Relaxed surfaces of Y5N6Lu2F2 (R-3m)

Miller indices refer to the conventional cell with roughly a = 3.5 Å, c = 61.2 Å. A slab's termination, or an adsorbate's site, needn't be the most stable one. Unless it was free, the lattice is the bulk crystal's, which may come from another functional.

A (1 0 -1 13) slab (10 F, 10 Lu, 30 N and 25 Y atoms), relaxed in r2SCAN+rVV10:
75
Lattice="3.4429 0 0 -1.7215 24.1463 0 0 0 27.0581" pbc="T T F"
F 0 9.747 6.901
Y 1.721 10.916 7.754
N 0 12.41 8.182
Lu 1.721 14.248 8.394
N 0 15.722 8.502
Y 1.721 17.53 8.541
N 0 19.164 8.592
Y 1.721 20.899 8.63
Y 0 0.16 8.733
N 0 22.628 8.695
N 1.721 1.964 8.835
Lu 0 3.499 8.94
N 1.721 5.305 8.93
Y 0 6.764 8.927
F 1.721 8.454 8.914
F 1.721 10.775 9.979
Y 0 12.334 10.464
N 1.721 13.92 10.669
Lu 0 15.756 10.817
N 1.721 17.329 10.902
Y 0 19.092 10.971
N 1.721 20.795 10.973
N 0 0.104 11.074
Y 0 22.512 11.057
Y 1.721 1.79 11.193
N 0 3.589 11.181
N 0 6.99 11.235
Lu 1.721 5.182 11.321
Y 1.721 8.543 11.417
F 0 10.144 11.683
F 0 12.455 12.753
Y 1.721 13.991 13.046
N 0 15.546 13.266
Lu 1.721 17.328 13.286
N 0 18.923 13.417
Y 1.721 20.703 13.415
Y 0 0 13.529
N 0 22.415 13.477
N 1.721 1.732 13.582
Y 0 3.443 13.643
N 1.721 5.224 13.641
Lu 0 6.818 13.772
N 1.721 8.6 13.792
Y 0 10.155 14.012
F 1.721 11.691 14.305
F 1.721 14.002 15.375
Y 0 15.604 15.641
Lu 0 18.964 15.737
N 1.721 17.156 15.823
N 1.721 20.557 15.877
Y 0 22.356 15.865
Y 1.721 1.634 16.001
N 1.721 24.042 15.984
N 0 3.351 16.085
Y 1.721 5.055 16.087
N 0 6.817 16.156
Lu 1.721 8.39 16.241
N 0 10.226 16.389
Y 1.721 11.812 16.594
F 0 13.372 17.079
F 0 15.693 18.144
Y 1.721 17.382 18.131
N 0 18.842 18.128
Lu 1.721 20.647 18.118
N 0 22.182 18.223
Y 1.721 23.986 18.325
N 1.721 1.518 18.363
Y 0 3.247 18.428
N 1.721 4.983 18.466
Y 0 6.617 18.517
N 1.721 8.425 18.556
Lu 0 9.898 18.664
N 1.721 11.736 18.876
Y 0 13.23 19.304
F 1.721 14.399 20.157
